Relaxed structures from a DFT study of Ti on C's site in SiC (P63mc)

They can include metastable forms and reference structures, such as a clean host or a free molecule. Learned potentials proposed many of the starting structures, and made any amorphous part.

A periodic cell (C91Si92Ti, charge +2), relaxed in r2SCAN:
184
Lattice="1.5389 7.9964 10.0772 10.7724 7.9964 0 -9.2335 10.6619 0" pbc="T T T"
Si -4.616 7.997 0
Si -1.544 7.987 0.006
Si 1.542 7.985 0.009
Si -3.077 10.657 0.001
Si -0.002 10.651 0.005
Si 3.075 10.654 0.004
Si -1.534 13.324 0
Si 1.541 13.323 0.002
Si 4.623 13.324 0.006
C 9.075 10.754 1.762
C 1.52 2.664 1.899
C -0.002 5.333 1.88
C 3.078 5.328 1.884
C -4.626 8.002 1.89
C -1.543 7.993 1.89
C 1.541 7.991 1.893
C 4.618 7.993 1.881
C 7.691 7.998 1.877
C -6.167 10.67 1.905
C -3.083 10.661 1.89
C -0.005 10.656 1.89
C 3.07 10.656 1.889
C 6.129 10.663 1.876
C -1.532 13.325 1.886
C 1.537 13.318 1.887
C 4.615 13.319 1.89
C 7.675 13.348 1.877
C -4.577 13.354 1.861
C 3.073 15.948 1.873
C -3.071 15.993 1.878
C 0.001 15.995 1.888
C 1.53 18.678 1.901
Si 10.54 9.91 2.247
Si -6.073 12.481 2.436
Si 3.082 17.68 2.441
Si -1.563 4.49 2.494
Si 1.535 4.47 2.53
Si -3.084 7.116 2.518
Si -0.001 7.114 2.518
Si 3.082 7.111 2.519
Si 6.151 7.106 2.513
Si -4.609 9.767 2.525
Si -1.54 9.768 2.519
Si 1.535 9.77 2.52
Si 4.606 9.77 2.515
Si 7.643 9.77 2.494
Si -3.058 12.435 2.518
Si 0.001 12.43 2.521
Si 3.076 12.43 2.521
Si 6.153 12.437 2.515
Si -4.608 15.126 2.515
Si -1.54 15.1 2.517
Si 1.523 15.083 2.521
Si 4.627 15.085 2.524
Si -0.026 17.762 2.532
Ti 2.741 19.741 3.72
C 1.573 4.53 4.421
C 0.002 7.118 4.411
C 3.093 7.132 4.412
C -4.599 9.751 4.413
C -1.534 9.772 4.411
C 1.548 9.774 4.413
C 4.641 9.777 4.409
C 7.742 9.753 4.384
C -6.14 12.441 4.423
C -3.082 12.431 4.41
C 0.002 12.433 4.413
C 3.088 12.431 4.413
C 6.174 12.429 4.407
C 9.276 12.408 4.384
C -4.612 15.108 4.41
C -1.551 15.08 4.409
C 1.538 15.092 4.414
C 4.619 15.094 4.415
C 7.707 15.085 4.411
C -0.059 17.697 4.423
C -3.084 17.765 4.408
C 3.079 17.751 4.425
Si 0.005 5.355 5.038
Si -1.537 7.997 5.034
Si 1.546 8.003 5.035
Si 4.625 8.008 5.036
Si 9.337 10.603 4.963
Si -3.065 10.656 5.036
Si 0.008 10.658 5.035
Si 3.092 10.657 5.034
Si 6.188 10.658 5.029
Si -4.595 13.344 5.049
Si -1.539 13.315 5.034
Si 1.546 13.311 5.037
Si 4.628 13.311 5.036
Si 7.716 13.302 5.03
Si -0.02 15.938 5.05
Si -6.12 16.039 5.049
Si -3.071 15.991 5.038
Si 6.167 15.963 5.043
Si -1.557 18.644 5.039
Si 3.074 15.958 5.053
Si 4.686 18.612 5.096
Si 1.418 18.485 5.182
Si 3.165 21.514 5.178
C 1.545 7.997 6.924
C -3.085 10.655 6.916
C 0.002 10.662 6.923
C 3.091 10.659 6.922
C 6.18 10.652 6.916
C -4.61 13.325 6.929
C -1.539 13.326 6.915
C 1.545 13.322 6.923
C 4.629 13.318 6.922
C 7.717 13.315 6.914
C 10.782 13.326 6.925
C -6.14 16.001 6.936
C -3.074 15.993 6.926
C 0 15.976 6.934
C 3.082 15.98 6.933
C 6.161 15.98 6.926
C 9.236 15.99 6.92
C 4.622 18.647 6.947
C -4.608 18.661 6.926
C -1.534 18.653 6.926
C 0.058 21.291 6.879
C 1.534 18.617 7.005
C 3.109 21.344 7.002
Si 0.002 8.881 7.542
Si 3.084 8.885 7.546
Si 1.549 11.547 7.542
Si 4.634 11.544 7.545
Si 7.728 11.536 7.521
Si -1.551 11.553 7.528
Si -3.07 14.218 7.556
Si 0.001 14.201 7.558
Si 3.089 14.199 7.558
Si 6.17 14.2 7.551
Si 9.243 14.216 7.553
Si 1.54 16.837 7.598
Si -7.688 16.886 7.554
Si -4.604 16.89 7.561
Si -1.537 16.875 7.562
Si 4.624 16.859 7.572
Si 7.698 16.875 7.552
Si -3.07 19.542 7.555
Si -0.003 19.537 7.575
Si 3.084 19.539 7.575
Si 6.165 19.547 7.566
Si 1.546 22.219 7.574
Si 4.651 22.229 7.591
C 3.079 8.886 9.449
C 4.623 11.547 9.446
C -1.577 11.57 9.404
C 1.537 11.551 9.439
C -3.083 14.222 9.448
C 3.083 14.208 9.45
C 6.164 14.207 9.445
C 9.24 14.217 9.446
C 7.695 16.88 9.446
C 10.77 16.886 9.44
C -1.519 22.208 9.425
C -0.003 14.209 9.45
C -4.616 16.887 9.459
C -1.539 16.879 9.455
C 1.539 16.861 9.475
C 4.617 16.872 9.458
C -3.076 19.546 9.454
C -0.001 19.544 9.46
C 3.076 19.541 9.459
C 6.147 19.546 9.452
C 1.541 22.212 9.459
C 4.628 22.211 9.468
C 3.079 24.88 9.454
Si -0.049 10.691 9.976
Si 3.079 10.662 10.048
Si -3.059 21.33 10.042
Si 1.54 8.002 10.05
Si -1.549 13.335 10.064
Si 1.54 13.329 10.067
Si 4.623 13.326 10.07
Si 7.704 13.324 10.063
Si 6.16 15.986 10.072
Si 9.231 15.991 10.064
Si -4.617 18.663 10.063
Si 7.682 18.658 10.063
Si 1.539 23.989 10.076
Si 4.619 23.983 10.06

A periodic cell (C91Si92Ti, charge +4, atomic moments summing to 1.4 μB), relaxed in r2SCAN:
184
Lattice="1.5389 7.9964 10.0772 10.7724 7.9964 0 -9.2335 10.6619 0" pbc="T T T"
Si 6.152 5.337 0.001
Si -1.544 7.992 0.008
Si 1.542 7.993 0.005
Si -3.08 10.655 0.005
Si -0.001 10.656 0.009
Si 3.074 10.658 0
Si -1.539 13.32 0.004
Si 1.542 13.319 0.005
C 1.667 2.74 1.797
C 0.002 5.33 1.882
C 3.094 5.347 1.88
C -4.621 7.994 1.884
C -1.542 7.993 1.891
C 1.541 7.995 1.889
C 4.624 8.003 1.888
C 7.708 8.005 1.909
C -6.157 10.662 1.882
C -3.08 10.658 1.887
C -0.004 10.658 1.889
C 3.066 10.661 1.886
C 6.094 10.703 1.854
C 9.24 10.652 1.89
C -4.596 13.33 1.884
C -1.536 13.315 1.886
C 1.541 13.316 1.887
C 4.604 13.336 1.88
C 7.693 13.325 1.885
C 0.003 15.92 1.857
C -3.07 15.996 1.89
C 3.071 15.997 1.883
C 1.531 18.673 1.89
Si 0.169 1.878 2.078
Si 7.564 9.826 2.392
Si -0.022 17.631 2.395
Si -1.537 4.478 2.521
Si 1.558 4.491 2.495
Si -3.08 7.115 2.518
Si -0.001 7.118 2.517
Si 3.079 7.117 2.514
Si 6.134 7.097 2.527
Si -4.608 9.766 2.517
Si -1.541 9.77 2.52
Si 1.53 9.771 2.519
Si 4.58 9.772 2.516
Si -6.106 12.431 2.498
Si -3.069 12.428 2.516
Si 0.001 12.428 2.521
Si 3.076 12.433 2.518
Si 6.139 12.475 2.513
Si -4.613 15.106 2.514
Si -1.558 15.072 2.519
Si 1.56 15.073 2.518
Si 4.618 15.107 2.514
Si 3.106 17.758 2.521
Ti 0.226 19.674 3.611
C 1.513 4.429 4.391
C -0.001 7.114 4.411
C 3.067 7.101 4.408
C -4.613 9.775 4.41
C -1.54 9.775 4.413
C 1.538 9.774 4.411
C 4.615 9.768 4.407
C 7.687 9.782 4.408
C -6.182 12.422 4.391
C -3.088 12.437 4.409
C -0.005 12.437 4.413
C 3.076 12.438 4.411
C 6.154 12.441 4.405
C 9.225 12.488 4.415
C -4.626 15.098 4.407
C -1.544 15.103 4.409
C 1.54 15.1 4.409
C 4.624 15.099 4.407
C 7.689 15.116 4.411
C 3.113 17.739 4.414
C -3.099 17.756 4.414
C 0.003 17.755 4.413
Si 0.002 5.362 5.047
Si -1.542 8.004 5.035
Si 1.534 8.003 5.032
Si 4.594 7.995 5.044
Si -3.074 10.659 5.037
Si -0.003 10.661 5.032
Si 3.067 10.665 5.035
Si 6.113 10.687 5.047
Si -4.612 13.331 5.039
Si -1.542 13.316 5.04
Si 1.535 13.314 5.038
Si 4.607 13.329 5.035
Si 7.662 13.365 5.049
Si -6.149 15.994 5.039
Si -3.088 15.972 5.047
Si 6.153 15.999 5.041
Si 4.641 18.646 5.049
Si 0.001 15.937 5.056
Si 3.092 15.947 5.052
Si -1.626 18.607 5.11
Si 3.155 21.368 5.068
Si 9.124 10.838 5.185
Si 1.634 18.469 5.191
C 1.537 7.996 6.921
C -3.081 10.662 6.926
C -0.002 10.664 6.923
C 3.08 10.664 6.922
C 6.162 10.658 6.92
C -4.627 13.325 6.918
C -1.544 13.327 6.924
C 1.537 13.329 6.923
C 4.618 13.333 6.917
C 7.69 13.33 6.931
C 10.77 13.327 6.928
C -6.164 15.988 6.92
C -3.083 15.988 6.926
C -0.003 15.992 6.93
C 3.077 15.987 6.931
C 6.154 15.996 6.926
C 9.23 15.993 6.923
C -4.62 18.655 6.924
C -1.544 18.654 6.948
C 4.614 18.656 6.925
C 3.051 21.305 6.916
C 1.543 18.642 6.989
C -0.01 21.333 6.985
Si -0.004 8.887 7.531
Si 3.075 8.885 7.539
Si -1.543 11.552 7.543
Si 1.536 11.554 7.537
Si 4.621 11.562 7.533
Si -7.694 16.885 7.546
Si 7.692 16.883 7.55
Si 7.666 11.572 7.592
Si -3.082 14.21 7.558
Si -0.005 14.205 7.56
Si 3.078 14.208 7.56
Si 6.15 14.226 7.559
Si 9.228 14.224 7.554
Si 1.541 16.84 7.598
Si -4.621 16.877 7.557
Si -1.548 16.861 7.575
Si 4.619 16.876 7.564
Si -3.095 19.549 7.57
Si -0.01 19.538 7.586
Si 3.096 19.536 7.585
Si 6.154 19.546 7.551
Si 1.542 22.225 7.575
Si 4.622 22.215 7.556
C 3.082 8.889 9.441
C -1.547 11.556 9.448
C 1.544 11.554 9.441
C 4.653 11.571 9.417
C -3.084 14.214 9.45
C -4.62 16.88 9.448
C 10.77 16.882 9.437
C 6.141 19.552 9.44
C 1.543 22.2 9.45
C 4.607 22.21 9.444
C 3.077 24.872 9.448
C -0.002 14.215 9.451
C 3.08 14.214 9.451
C 6.161 14.224 9.451
C 9.236 14.216 9.456
C -1.541 16.878 9.457
C 1.537 16.872 9.47
C 4.616 16.881 9.454
C 7.695 16.886 9.454
C -3.078 19.548 9.454
C -0.003 19.542 9.459
C 3.076 19.544 9.459
C -1.535 22.218 9.467
Si 1.536 7.992 10.005
Si -0.008 10.667 10.003
Si 3.127 10.692 9.967
Si 9.232 15.996 10.041
Si 7.672 18.671 10.033
Si 1.538 23.968 10.039
Si -1.543 13.337 10.069
Si 1.539 13.338 10.065
Si 4.626 13.341 10.065
Si -3.081 15.989 10.075
Si 6.153 15.996 10.073
Si -4.611 18.651 10.066
Si -3.067 21.324 10.074
Si 6.15 21.325 10.069
Si 4.621 23.985 10.069

A periodic cell (C91Si92Ti, charge -2), relaxed in r2SCAN:
184
Lattice="1.5389 7.9964 10.0772 10.7724 7.9964 0 -9.2335 10.6619 0" pbc="T T T"
Si 0.008 0.081 0.028
Si -1.469 2.632 0.027
Si -3.081 5.317 0.001
Si -0.006 5.329 -0.001
Si 6.151 5.337 0.014
Si -1.548 7.983 0.013
Si 1.541 7.986 0.014
Si 4.616 8.002 0.006
Si 7.698 7.999 0.003
Si -3.077 10.66 0
Si -0.003 10.654 0.002
Si 3.076 10.663 0.002
Si -4.624 13.329 0.004
Si -1.541 13.326 0.001
Si 1.54 13.326 0.001
Si 0.139 1.856 1.823
C 1.715 2.768 1.79
C -0.01 5.327 1.891
C 3.091 5.352 1.884
C -4.627 7.999 1.884
C -1.547 7.992 1.899
C 1.543 7.992 1.897
C 4.629 8.002 1.894
C 7.717 8.008 1.906
C -6.168 10.656 1.884
C -3.083 10.653 1.889
C -0.007 10.655 1.89
C 3.064 10.656 1.889
C 6.104 10.683 1.857
C 9.154 10.721 1.926
C -4.594 13.322 1.889
C -1.538 13.311 1.891
C 1.539 13.313 1.889
C 4.607 13.322 1.878
C 7.679 13.347 1.89
C -0.01 15.931 1.862
C -3.075 15.999 1.899
C 3.085 15.97 1.882
C 1.548 18.558 1.927
Si 1.554 4.459 2.514
Si -3.093 7.116 2.522
Si -0.002 7.104 2.524
Si 3.09 7.112 2.522
Si 6.172 7.113 2.536
Si -4.628 9.774 2.519
Si -1.545 9.768 2.523
Si 1.53 9.768 2.522
Si 4.601 9.774 2.517
Si 7.613 9.836 2.5
Si -6.136 12.441 2.514
Si -3.076 12.43 2.519
Si -0.001 12.43 2.521
Si 3.075 12.431 2.518
Si 6.148 12.449 2.516
Si -4.618 15.103 2.519
Si -1.547 15.083 2.519
Si 1.547 15.089 2.516
Si 4.614 15.093 2.513
Si 0.014 17.661 2.503
Si -1.566 4.46 2.562
Si 3.079 17.735 2.557
Ti 0.566 19.868 3.685
C 1.505 4.42 4.396
C -0.001 7.119 4.416
C 3.08 7.096 4.413
C -4.617 9.775 4.414
C -1.544 9.773 4.415
C 1.536 9.772 4.414
C 4.616 9.77 4.41
C 7.668 9.792 4.394
C -6.199 12.424 4.395
C -3.096 12.434 4.413
C -0.008 12.433 4.413
C 3.075 12.431 4.41
C 6.15 12.438 4.414
C -4.627 15.098 4.411
C -1.538 15.092 4.415
C 1.542 15.088 4.411
C 4.626 15.077 4.41
C 7.672 15.129 4.416
C 0.007 17.726 4.397
C 3.13 17.69 4.449
C -3.058 17.768 4.423
C 9.193 12.524 4.454
Si 2.828 21.182 4.879
Si -0.002 5.34 5.039
Si -1.548 7.996 5.035
Si 1.543 7.993 5.035
Si 4.628 7.987 5.03
Si -3.083 10.661 5.039
Si -0.006 10.659 5.037
Si 3.078 10.657 5.034
Si 6.166 10.662 5.035
Si -4.664 13.316 5.024
Si -1.553 13.318 5.039
Si 1.534 13.319 5.033
Si 4.615 13.316 5.036
Si -6.187 15.961 5.027
Si -3.08 15.986 5.035
Si 0.01 15.987 5.038
Si 6.142 16.001 5.039
Si 4.616 18.656 5.034
Si 7.665 13.362 5.055
Si 3.092 15.949 5.052
Si -1.503 18.673 5.058
Si 9.2 10.779 5.197
Si 1.623 18.565 5.199
C 1.539 7.996 6.92
C -3.082 10.658 6.928
C -0.003 10.657 6.921
C 3.078 10.661 6.917
C 6.155 10.66 6.925
C -4.637 13.321 6.914
C -1.548 13.317 6.925
C 1.535 13.328 6.914
C 4.614 13.328 6.921
C 7.675 13.341 6.945
C 10.77 13.331 6.934
C -6.169 15.983 6.915
C -3.079 15.986 6.924
C 0 15.977 6.934
C 3.077 15.969 6.943
C 6.144 15.999 6.93
C 9.225 15.989 6.919
C -4.607 18.648 6.91
C -1.526 18.658 6.936
C 4.611 18.658 6.93
C 3.019 21.29 6.875
C 1.558 18.597 7.041
C -0.039 21.368 7.04
Si 3.089 8.875 7.54
Si 1.535 11.555 7.543
Si 4.624 11.553 7.544
Si -3.092 14.207 7.548
Si -4.624 16.87 7.547
Si 4.57 22.189 7.513
Si -0.007 8.879 7.555
Si -1.541 11.543 7.568
Si 7.664 11.573 7.604
Si -0.009 14.203 7.56
Si 3.075 14.201 7.565
Si 6.144 14.226 7.566
Si 9.229 14.215 7.563
Si 1.54 16.838 7.605
Si -7.697 16.882 7.567
Si -1.537 16.875 7.559
Si 4.606 16.883 7.562
Si 7.691 16.879 7.558
Si -3.074 19.544 7.555
Si 3.075 19.546 7.576
Si 6.147 19.545 7.55
Si 0.011 19.551 7.551
Si 1.539 22.213 7.573
C 3.115 8.878 9.408
C 1.548 11.584 9.412
C 4.641 11.568 9.411
C -3.084 14.208 9.445
C -4.619 16.874 9.443
C 10.747 16.868 9.431
C 6.149 19.548 9.441
C 4.603 22.209 9.428
C -1.524 11.541 9.454
C -0.008 14.21 9.454
C 3.077 14.212 9.46
C 6.154 14.227 9.459
C 9.229 14.216 9.459
C -1.543 16.876 9.455
C 1.534 16.855 9.489
C 4.612 16.883 9.458
C 7.691 16.883 9.455
C -3.075 19.544 9.454
C -0.001 19.543 9.459
C 3.079 19.546 9.467
C -1.552 22.222 9.486
C 1.544 22.209 9.461
C 3.078 24.9 9.454
Si 3.086 10.666 10.015
Si 4.62 13.325 10.075
Si -3.086 15.984 10.072
Si -4.619 18.652 10.067
Si 7.695 18.667 10.055
Si 6.143 21.325 10.062
Si 1.547 23.989 10.061
Si 4.605 23.993 10.066

A periodic cell (C91Si92Ti, charge -1, atomic moments summing to 0.5 μB), relaxed in r2SCAN:
184
Lattice="1.5389 7.9964 10.0772 10.7724 7.9964 0 -9.2335 10.6619 0" pbc="T T T"
Si 0.008 0.032 0.001
Si -1.51 2.658 0
Si 6.155 5.342 0.015
Si -1.546 7.985 0.015
Si 1.543 7.987 0.016
Si 4.618 8.005 0.005
Si 7.7 8.002 0
Si -3.078 10.66 0.004
Si -0.002 10.655 0.008
Si 3.077 10.663 0.004
Si -4.615 13.332 0.003
Si -1.539 13.327 0.006
Si 1.542 13.327 0.005
C 1.721 2.772 1.758
Si 0.171 1.877 1.941
C -0.004 5.33 1.889
C 3.097 5.355 1.882
C -4.624 7.998 1.885
C -1.546 7.993 1.9
C 1.544 7.994 1.899
C 4.628 8.006 1.894
C 7.707 8.005 1.9
C -6.163 10.662 1.883
C -3.08 10.657 1.891
C -0.003 10.658 1.895
C 3.071 10.659 1.891
C 6.121 10.687 1.863
C 9.196 10.698 1.893
C -4.591 13.328 1.887
C -1.534 13.319 1.894
C 1.542 13.318 1.892
C 4.608 13.328 1.878
C 7.687 13.339 1.89
C 0.003 15.95 1.868
C -3.07 16.002 1.899
C 3.08 15.983 1.883
C 1.548 18.61 1.893
Si 1.56 4.468 2.509
Si -3.089 7.114 2.525
Si -0.001 7.108 2.525
Si 3.09 7.115 2.524
Si 6.164 7.113 2.535
Si -4.623 9.775 2.518
Si -1.542 9.771 2.525
Si 1.534 9.771 2.525
Si 4.607 9.778 2.522
Si 7.626 9.816 2.494
Si -6.127 12.444 2.51
Si -3.072 12.435 2.521
Si 0.002 12.434 2.524
Si 3.077 12.435 2.521
Si 6.148 12.455 2.516
Si -4.613 15.107 2.52
Si -1.541 15.091 2.524
Si 1.55 15.091 2.52
Si 4.614 15.1 2.515
Si 0 17.687 2.497
Si 3.083 17.753 2.548
Si -1.55 4.458 2.552
Ti 0.571 19.872 3.734
C 1.503 4.413 4.39
C -0.002 7.12 4.417
C 3.075 7.096 4.415
C -4.617 9.778 4.412
C -1.544 9.775 4.417
C 1.536 9.773 4.416
C 4.616 9.771 4.414
C 7.673 9.786 4.397
C -6.206 12.427 4.389
C -3.098 12.438 4.414
C -0.009 12.435 4.416
C 3.073 12.434 4.413
C 6.151 12.44 4.412
C 9.193 12.519 4.448
C -4.628 15.098 4.41
C -1.54 15.098 4.418
C 1.54 15.092 4.415
C 4.626 15.082 4.41
C 7.676 15.13 4.418
C 0.001 17.738 4.401
C 3.124 17.696 4.445
C -3.069 17.768 4.424
Si 2.823 21.179 4.882
Si -0.001 5.34 5.035
Si -1.546 8 5.039
Si 1.541 7.995 5.037
Si 4.619 7.988 5.035
Si -3.084 10.664 5.038
Si -0.006 10.66 5.038
Si 3.076 10.659 5.037
Si 6.165 10.665 5.035
Si -4.665 13.317 5.024
Si -1.554 13.322 5.038
Si 1.531 13.32 5.037
Si 4.615 13.319 5.034
Si -6.187 15.959 5.025
Si -3.084 15.985 5.037
Si 0.007 15.989 5.042
Si 6.144 16.004 5.039
Si 4.616 18.659 5.034
Si 7.665 13.364 5.053
Si 3.092 15.951 5.052
Si -1.524 18.664 5.065
Si 9.189 10.794 5.221
Si 1.629 18.553 5.224
C 1.538 7.996 6.923
C -3.084 10.661 6.926
C -0.005 10.66 6.923
C 3.078 10.664 6.921
C 6.158 10.661 6.923
C -4.638 13.322 6.914
C -1.55 13.322 6.924
C 1.534 13.329 6.921
C 4.616 13.332 6.918
C 7.677 13.342 6.943
C 10.769 13.329 6.93
C -6.169 15.982 6.912
C -3.08 15.988 6.925
C 0 15.98 6.936
C 3.078 15.973 6.943
C 6.146 16.002 6.929
C 9.228 15.993 6.926
C -4.61 18.65 6.918
C -1.528 18.658 6.938
C 4.611 18.66 6.929
C 3.016 21.29 6.877
C 1.556 18.598 7.057
C -0.041 21.368 7.054
Si 3.086 8.878 7.541
Si 1.534 11.555 7.544
Si 4.628 11.557 7.534
Si -3.094 14.209 7.549
Si -4.625 16.869 7.548
Si 4.57 22.189 7.513
Si -0.003 8.883 7.554
Si -1.545 11.55 7.557
Si 7.662 11.577 7.609
Si -0.011 14.206 7.56
Si 3.077 14.204 7.564
Si 6.147 14.229 7.564
Si 9.23 14.217 7.562
Si 1.54 16.836 7.613
Si -7.696 16.878 7.555
Si -1.537 16.874 7.562
Si 4.609 16.885 7.564
Si 7.69 16.882 7.558
Si -3.075 19.547 7.558
Si 3.077 19.548 7.582
Si 6.146 19.547 7.551
Si 0.007 19.55 7.565
Si 1.54 22.215 7.579
C 3.1 8.886 9.421
C -1.534 11.55 9.444
C 1.548 11.57 9.424
C 4.656 11.576 9.4
C -3.084 14.213 9.446
C -4.62 16.877 9.444
C 10.764 16.878 9.443
C 6.149 19.548 9.444
C 4.604 22.209 9.428
C 3.08 24.887 9.444
C -0.005 14.211 9.454
C 3.079 14.212 9.459
C 6.159 14.231 9.457
C 9.234 14.219 9.459
C -1.54 16.877 9.457
C 1.536 16.856 9.494
C 4.614 16.883 9.46
C 7.695 16.887 9.455
C -3.076 19.547 9.454
C -0.002 19.543 9.467
C 3.08 19.547 9.473
C -1.547 22.227 9.489
C 1.545 22.211 9.466
Si 3.117 10.686 9.993
Si -1.543 13.322 10.076
Si 1.536 13.327 10.076
Si 4.626 13.333 10.072
Si -3.085 15.989 10.073
Si -4.619 18.655 10.068
Si 7.693 18.67 10.057
Si 6.145 21.326 10.063
Si 1.547 23.988 10.063
Si 4.61 23.988 10.066

A periodic cell (C91Si92Ti, charge +1, atomic moments summing to 0.7 μB), relaxed in r2SCAN:
184
Lattice="1.5389 7.9964 10.0772 10.7724 7.9964 0 -9.2335 10.6619 0" pbc="T T T"
Si 6.153 5.34 0.01
Si -1.546 7.985 0.012
Si 1.541 7.988 0.012
Si 4.616 8.002 0.003
Si -3.081 10.655 0.003
Si -0.003 10.652 0.007
Si 3.073 10.659 0.002
Si -1.541 13.324 0.004
Si 1.538 13.322 0.003
C 1.697 2.757 1.75
C 0 5.335 1.884
C 3.096 5.351 1.881
C -4.623 7.994 1.884
C -1.546 7.992 1.897
C 1.543 7.994 1.895
C 4.626 8.004 1.893
C 7.713 8.007 1.909
C -6.153 10.659 1.879
C -3.078 10.657 1.889
C -0.003 10.657 1.892
C 3.071 10.659 1.889
C 6.119 10.688 1.863
C 9.248 10.677 1.895
C -4.593 13.331 1.885
C -1.535 13.318 1.891
C 1.54 13.316 1.89
C 4.606 13.328 1.878
C 7.689 13.331 1.889
C 0.005 15.947 1.868
C -3.069 16.001 1.897
C 3.076 15.987 1.883
C 1.559 18.663 1.894
Si 0.222 1.906 2.218
Si -1.54 4.468 2.537
Si 1.559 4.483 2.497
Si -3.087 7.113 2.524
Si -0.001 7.114 2.522
Si 3.085 7.116 2.523
Si 6.155 7.11 2.534
Si -4.615 9.769 2.516
Si -1.541 9.77 2.523
Si 1.534 9.771 2.523
Si 4.601 9.775 2.524
Si 7.62 9.822 2.466
Si -6.113 12.434 2.498
Si -3.071 12.432 2.521
Si 0 12.431 2.525
Si 3.076 12.433 2.522
Si 6.144 12.458 2.517
Si -4.612 15.107 2.518
Si -1.546 15.086 2.525
Si 1.552 15.083 2.522
Si 4.614 15.099 2.517
Si 0.004 17.679 2.468
Si 3.099 17.756 2.534
Ti 0.407 19.778 3.742
C 1.491 4.404 4.384
C -0.004 7.117 4.415
C 3.064 7.09 4.415
C -4.617 9.774 4.41
C -1.545 9.773 4.415
C 1.534 9.771 4.415
C 4.611 9.766 4.416
C 7.667 9.781 4.41
C -6.217 12.419 4.384
C -3.103 12.435 4.413
C -0.013 12.433 4.417
C 3.07 12.433 4.415
C 6.148 12.437 4.411
C 9.192 12.525 4.431
C -4.636 15.092 4.409
C -1.546 15.097 4.417
C 1.536 15.089 4.416
C 4.625 15.081 4.41
C 7.677 15.128 4.417
C -0.004 17.736 4.414
C 3.13 17.691 4.429
C -3.09 17.757 4.422
Si 2.897 21.22 4.927
Si -0.008 5.348 5.037
Si -1.547 8.001 5.04
Si 1.534 7.996 5.036
Si 4.601 7.985 5.04
Si -3.083 10.66 5.038
Si -0.007 10.657 5.037
Si 3.07 10.659 5.037
Si 6.143 10.668 5.042
Si -4.662 13.315 5.028
Si -1.557 13.317 5.039
Si 1.528 13.314 5.04
Si 4.61 13.318 5.034
Si -6.187 15.96 5.028
Si -3.093 15.974 5.041
Si 6.144 16 5.039
Si 4.623 18.647 5.036
Si 7.657 13.369 5.051
Si 3.092 15.941 5.051
Si 0 15.968 5.05
Si -1.575 18.633 5.086
Si 9.164 10.831 5.194
Si 1.651 18.511 5.198
C 1.533 7.995 6.924
C -3.085 10.658 6.927
C -0.007 10.658 6.925
C 3.075 10.661 6.924
C 6.153 10.656 6.924
C -4.644 13.317 6.914
C -1.555 13.319 6.925
C 1.53 13.323 6.928
C 4.614 13.33 6.918
C 7.678 13.337 6.938
C 10.764 13.327 6.928
C -6.178 15.978 6.913
C -3.087 15.984 6.925
C -0.005 15.977 6.936
C 3.075 15.974 6.939
C 6.147 15.998 6.928
C 9.227 15.993 6.93
C -4.621 18.647 6.925
C -1.54 18.651 6.945
C 4.608 18.654 6.926
C 3.012 21.286 6.873
C 1.546 18.605 7.026
C -0.039 21.354 7.022
Si 3.075 8.878 7.544
Si 1.53 11.549 7.546
Si 4.623 11.557 7.531
Si -4.631 16.865 7.55
Si 4.574 22.189 7.519
Si -0.005 8.883 7.553
Si -1.547 11.546 7.552
Si 7.659 11.572 7.599
Si -3.098 14.205 7.551
Si -0.015 14.201 7.561
Si 3.074 14.202 7.562
Si 6.145 14.226 7.562
Si 9.225 14.219 7.561
Si 1.536 16.835 7.605
Si -7.703 16.879 7.551
Si -1.545 16.863 7.567
Si 4.61 16.878 7.563
Si 7.688 16.88 7.558
Si -3.088 19.543 7.563
Si -0.004 19.543 7.571
Si 3.076 19.538 7.577
Si 6.145 19.542 7.551
Si 1.531 22.214 7.572
C 3.083 8.888 9.437
C -1.541 11.55 9.449
C 1.544 11.553 9.44
C 4.655 11.574 9.404
C -3.088 14.209 9.446
C -4.625 16.874 9.444
C 6.145 19.546 9.443
C 4.6 22.204 9.428
C 3.076 24.878 9.447
C -0.007 14.208 9.454
C 3.078 14.21 9.455
C 6.159 14.227 9.455
C 9.234 14.219 9.46
C -1.543 16.873 9.458
C 1.535 16.859 9.484
C 4.613 16.88 9.458
C 7.696 16.883 9.457
C 10.774 16.883 9.454
C -3.08 19.546 9.454
C -0.004 19.541 9.462
C 3.076 19.544 9.463
C -1.544 22.223 9.478
C 1.541 22.206 9.457
Si 3.129 10.692 9.975
Si 1.542 7.996 10.058
Si 0.001 10.666 10.059
Si -1.547 13.327 10.075
Si 1.536 13.329 10.073
Si 4.626 13.337 10.068
Si -3.087 15.986 10.072
Si 9.238 15.997 10.074
Si -4.618 18.65 10.067
Si 7.683 18.666 10.053
Si -3.072 21.326 10.076
Si 6.142 21.322 10.064
Si 1.54 23.979 10.059
Si 4.611 23.98 10.067
